Relaxed structures from a DFT study of gaseous TaH; name: tantalum monohydride

They can include metastable forms and fragments. An ion may have rearranged or come apart. Learned potentials proposed many of the starting structures.

The neutral form of TaH (1 H and 1 Ta atoms, triplet), relaxed in ωB97X-D3(BJ):
2
pbc="F F F"
Ta 0.489 0.715 0.123
H -0.489 -0.715 -0.123

The cation of TaH (1 H and 1 Ta atoms, charge +1, quartet), relaxed in ωB97X-D3(BJ):
2
pbc="F F F"
Ta 0.479 0.712 0.119
H -0.479 -0.712 -0.119

The anion of TaH (1 H and 1 Ta atoms, charge -1, quartet), relaxed in ωB97X-D3(BJ):
2
pbc="F F F"
Ta 0.535 0.755 0.126
H -0.535 -0.755 -0.126
